Relaxed structures from a DFT study of MeNH2 adsorbed on α-cristobalite SiO2(101) with 4.9 single silanols per nm²

They can include metastable forms and reference structures, such as a clean host or a free molecule. Learned potentials proposed many of the starting structures, and made any amorphous part.

A slab (CH21NO64Si32), relaxed in r2SCAN+rVV10 with the first 40 atoms held:
119
Lattice="12.8567 0 0 -2.0524 12.6918 0 0 0 25" pbc="T T F"
H 7.08 2.814 5
H 3.353 5.987 5
H -0.375 9.16 5
H 8.755 12.333 5
H 1.73 0.184 5.474
H 10.859 3.357 5.474
H 7.132 6.53 5.474
H 3.405 9.703 5.474
O 5.86 1.102 6.332
O 2.133 4.275 6.332
O 11.262 7.448 6.332
O 7.535 10.621 6.332
Si 6.589 2.542 6.355
Si 2.862 5.715 6.355
Si -0.866 8.888 6.355
Si 8.264 12.061 6.355
Si 2.254 0.294 6.843
O 9.267 0.518 6.773
Si 11.383 3.467 6.843
O 5.539 3.691 6.773
Si 7.656 6.64 6.843
O 1.812 6.864 6.773
Si 3.929 9.813 6.843
O 10.941 10.037 6.773
O 0 2.816 6.898
O 9.129 5.989 6.898
O 5.402 9.162 6.898
O 1.675 12.335 6.898
Si 5.232 0.017 7.345
O 2.383 1.84 7.29
Si 1.505 3.19 7.345
O 11.512 5.013 7.29
Si 10.634 6.363 7.345
O 7.785 8.186 7.29
Si 6.907 9.536 7.345
O 4.058 11.358 7.29
O 7.806 2.577 7.414
O 4.078 5.75 7.414
O 0.351 8.923 7.414
O 9.48 12.096 7.414
Si 10.774 11.238 7.848
Si 9.108 1.719 7.851
O 10.407 2.678 7.863
Si 5.378 4.892 7.856
O 6.68 5.847 7.863
Si 1.65 8.067 7.857
O 2.955 9.019 7.863
O -0.774 12.186 7.866
O 5.267 0.633 8.834
O 1.532 3.822 8.828
O 10.66 7.002 8.824
O 6.923 10.178 8.824
O 10.514 10.669 9.335
O 8.94 1.142 9.35
O 5.194 4.326 9.36
O 1.456 7.529 9.37
O 0.092 2.131 10.233
O 9.188 5.335 10.225
O 5.484 8.5 10.239
Si 4.597 0.404 10.28
Si 0.87 3.554 10.27
Si 9.984 6.746 10.26
Si 6.262 9.921 10.268
O 1.738 11.689 10.275
O 3.598 1.631 10.586
O -0.155 4.758 10.607
O 8.967 7.95 10.598
O 5.238 11.119 10.62
Si 9.413 1.361 10.884
Si 5.653 4.527 10.902
Si 1.914 7.718 10.915
Si 11.04 10.837 10.854
O -0.349 10.19 10.974
O 3.393 7.117 11.144
O 10.88 0.749 11.156
O 7.13 3.924 11.158
O 9.518 2.928 11.257
O 5.758 6.092 11.292
O -1.662 12.394 11.269
O 5.76 0.404 11.41
Si 12.437 1.098 11.38
O 2.016 3.558 11.407
Si 8.68 4.301 11.372
O 11.14 6.745 11.39
Si 4.941 7.48 11.385
O 2.011 9.272 11.357
O 7.428 9.943 11.387
Si 1.153 10.639 11.369
Si -0.391 5.886 11.745
Si 8.738 9.069 11.749
O 8.346 0.593 11.822
Si 3.349 2.709 11.783
O 4.613 3.731 11.849
O 0.872 6.89 11.837
O 10.016 10.057 11.836
Si 5.05 12.255 11.76
O -0.164 1.776 12.841
O 8.917 4.989 12.834
O 5.147 8.188 12.84
O 1.259 11.293 12.854
H 0.945 12.199 12.959
H 0.753 1.761 13.154
O 3.052 1.947 13.166
H 9.829 4.96 13.157
O -0.746 5.167 13.165
H 6.056 8.212 13.17
O 8.386 8.342 13.163
O 4.881 11.582 13.229
H -0.359 4.299 13.327
H 8.724 7.45 13.297
H 4.73 10.631 13.262
H 6.387 2.15 13.409
H 3.853 1.574 13.751
H 5.312 0.118 14.162
N 5.03 1.019 14.541
C 6.163 1.957 14.458
H 7.065 1.576 14.943
H 5.881 2.904 14.916
H 4.78 0.859 15.51

A slab (CH21NO64Si32), relaxed in r2SCAN+rVV10 with the first 40 atoms held:
119
Lattice="12.8567 0 0 -2.0524 12.6918 0 0 0 25" pbc="T T F"
H 7.08 2.814 5
H 3.353 5.987 5
H -0.375 9.16 5
H 8.755 12.333 5
H 1.73 0.184 5.474
H 10.859 3.357 5.474
H 7.132 6.53 5.474
H 3.405 9.703 5.474
O 5.86 1.102 6.332
O 2.133 4.275 6.332
O 11.262 7.448 6.332
O 7.535 10.621 6.332
Si 6.589 2.542 6.355
Si 2.862 5.715 6.355
Si -0.866 8.888 6.355
Si 8.264 12.061 6.355
Si 2.254 0.294 6.843
O 9.267 0.518 6.773
Si 11.383 3.467 6.843
O 5.539 3.691 6.773
Si 7.656 6.64 6.843
O 1.812 6.864 6.773
Si 3.929 9.813 6.843
O 10.941 10.037 6.773
O 0 2.816 6.898
O 9.129 5.989 6.898
O 5.402 9.162 6.898
O 1.675 12.335 6.898
Si 5.232 0.017 7.345
O 2.383 1.84 7.29
Si 1.505 3.19 7.345
O 11.512 5.013 7.29
Si 10.634 6.363 7.345
O 7.785 8.186 7.29
Si 6.907 9.536 7.345
O 4.058 11.358 7.29
O 7.806 2.577 7.414
O 4.078 5.75 7.414
O 0.351 8.923 7.414
O 9.48 12.096 7.414
Si 10.773 11.238 7.847
Si 9.108 1.719 7.851
O 10.407 2.678 7.863
Si 5.377 4.891 7.857
O 6.68 5.846 7.863
Si 1.65 8.067 7.858
O 2.955 9.019 7.864
O -0.773 12.185 7.867
O 5.269 0.632 8.834
O 1.532 3.823 8.827
O 10.664 7.004 8.823
O 6.924 10.176 8.825
O 10.505 10.669 9.333
O 8.942 1.143 9.351
O 5.19 4.327 9.361
O 1.456 7.533 9.373
O 0.103 2.124 10.234
O 9.198 5.328 10.216
O 5.49 8.493 10.24
Si 4.602 0.399 10.28
Si 0.876 3.551 10.271
Si 9.988 6.741 10.257
Si 6.266 9.915 10.269
O 1.746 11.681 10.27
O 3.596 1.619 10.589
O -0.154 4.75 10.61
O 8.967 7.942 10.598
O 5.241 11.113 10.622
Si 11.037 10.831 10.849
Si 9.416 1.359 10.886
Si 5.653 4.52 10.904
Si 1.914 7.717 10.918
O -0.35 10.183 10.953
O 7.135 3.925 11.145
O 3.393 7.12 11.145
O 10.885 0.749 11.156
O 9.521 2.926 11.262
O 5.753 6.084 11.3
O -1.66 12.386 11.271
O 5.763 0.4 11.411
Si 12.443 1.093 11.381
O 2.026 3.56 11.403
Si 8.684 4.3 11.366
O 11.144 6.742 11.389
Si 4.943 7.476 11.387
O 2.006 9.27 11.37
O 7.432 9.937 11.388
Si 1.147 10.636 11.361
Si -0.39 5.881 11.746
Si 8.741 9.06 11.749
O 8.352 0.586 11.822
Si 3.351 2.701 11.784
O 0.874 6.885 11.838
O 10.02 10.048 11.835
Si 5.053 12.252 11.759
O 4.621 3.715 11.853
O -0.154 1.771 12.841
O 8.918 4.999 12.824
O 5.152 8.189 12.84
O 1.225 11.306 12.842
H 0.91 12.216 12.917
H 0.766 1.764 13.145
O 3.031 1.939 13.162
H 9.829 4.965 13.151
O -0.746 5.164 13.167
H 6.06 8.203 13.173
O 8.391 8.331 13.162
O 4.874 11.577 13.227
H -0.364 4.294 13.326
H 8.714 7.431 13.284
H 4.76 10.62 13.258
H 3.804 1.513 13.745
H 5.32 0.084 14.113
N 4.831 0.815 14.625
H 5.539 1.487 14.902
H 1.417 12.175 15.491
C 4.181 0.242 15.814
H 3.635 1.024 16.34
H 2.836 12.47 16.505

A slab (CH21NO64Si32), relaxed in r2SCAN+rVV10 with the first 40 atoms held:
119
Lattice="12.8567 0 0 -2.0524 12.6918 0 0 0 25" pbc="T T F"
H 7.08 2.814 5
H 3.353 5.987 5
H -0.375 9.16 5
H 8.755 12.333 5
H 1.73 0.184 5.474
H 10.859 3.357 5.474
H 7.132 6.53 5.474
H 3.405 9.703 5.474
O 5.86 1.102 6.332
O 2.133 4.275 6.332
O 11.262 7.448 6.332
O 7.535 10.621 6.332
Si 6.589 2.542 6.355
Si 2.862 5.715 6.355
Si -0.866 8.888 6.355
Si 8.264 12.061 6.355
Si 2.254 0.294 6.843
O 9.267 0.518 6.773
Si 11.383 3.467 6.843
O 5.539 3.691 6.773
Si 7.656 6.64 6.843
O 1.812 6.864 6.773
Si 3.929 9.813 6.843
O 10.941 10.037 6.773
O 0 2.816 6.898
O 9.129 5.989 6.898
O 5.402 9.162 6.898
O 1.675 12.335 6.898
Si 5.232 0.017 7.345
O 2.383 1.84 7.29
Si 1.505 3.19 7.345
O 11.512 5.013 7.29
Si 10.634 6.363 7.345
O 7.785 8.186 7.29
Si 6.907 9.536 7.345
O 4.058 11.358 7.29
O 7.806 2.577 7.414
O 4.078 5.75 7.414
O 0.351 8.923 7.414
O 9.48 12.096 7.414
Si 10.783 11.241 7.845
Si 9.104 1.717 7.855
O 10.406 2.674 7.864
Si 5.376 4.893 7.854
O 6.683 5.843 7.864
Si 1.647 8.064 7.851
O 2.952 9.016 7.864
O -0.774 12.198 7.862
O 5.265 0.659 8.824
O 1.535 3.839 8.82
O 10.632 6.984 8.837
O 6.954 10.149 8.836
O 1.403 7.495 9.341
O 10.618 10.668 9.343
O 8.915 1.136 9.352
O 5.17 4.335 9.357
O 0.033 2.196 10.206
O 5.467 8.487 10.229
O 1.78 11.665 10.23
Si 4.608 0.395 10.268
Si 0.848 3.594 10.251
O 9.193 5.358 10.322
Si 9.984 6.772 10.298
Si 6.271 9.888 10.272
O 3.58 1.594 10.609
O -0.156 4.809 10.591
O 8.995 7.999 10.643
O 5.262 11.115 10.575
Si 9.381 1.337 10.892
Si 5.634 4.536 10.896
Si 1.93 7.676 10.862
Si -1.753 10.918 10.865
O 3.393 7.031 11.007
O 10.863 0.745 11.138
O 7.102 3.906 11.126
O -0.295 10.291 11.145
O -1.633 12.489 11.219
O 9.479 2.905 11.267
O 5.752 6.085 11.326
O 2.067 9.238 11.257
O 5.766 0.403 11.397
Si 12.406 1.149 11.351
O 2 3.573 11.387
Si 8.642 4.279 11.404
O 11.163 6.794 11.409
Si 4.907 7.475 11.381
O 7.409 9.902 11.428
Si 1.262 10.63 11.373
Si 3.328 2.721 11.744
Si 5.03 12.212 11.742
O 8.345 0.531 11.84
O 4.586 3.732 11.839
Si -0.379 5.917 11.752
O 0.895 6.907 11.844
Si 8.789 9.143 11.776
O 10.033 10.176 11.816
O -0.217 1.838 12.813
O 5.051 8.192 12.81
O 1.506 11.313 12.835
O 8.79 4.89 12.908
H 0.691 1.8 13.143
O 4.694 11.441 13.137
O 2.983 2 13.166
H 9.694 5.017 13.223
O -0.718 5.18 13.165
H 4.976 10.516 13.199
H 2.417 11.271 13.159
H 3.343 1.117 13.308
H -0.41 4.273 13.274
O 8.653 8.495 13.263
H 5.628 7.651 13.504
H 9.479 8.434 13.748
H 7.279 6.443 13.822
H 5.343 5.029 14.095
N 6.502 6.746 14.402
C 5.775 5.585 14.928
H 6.909 7.293 15.151
H 6.406 4.903 15.504
H 4.956 5.927 15.56
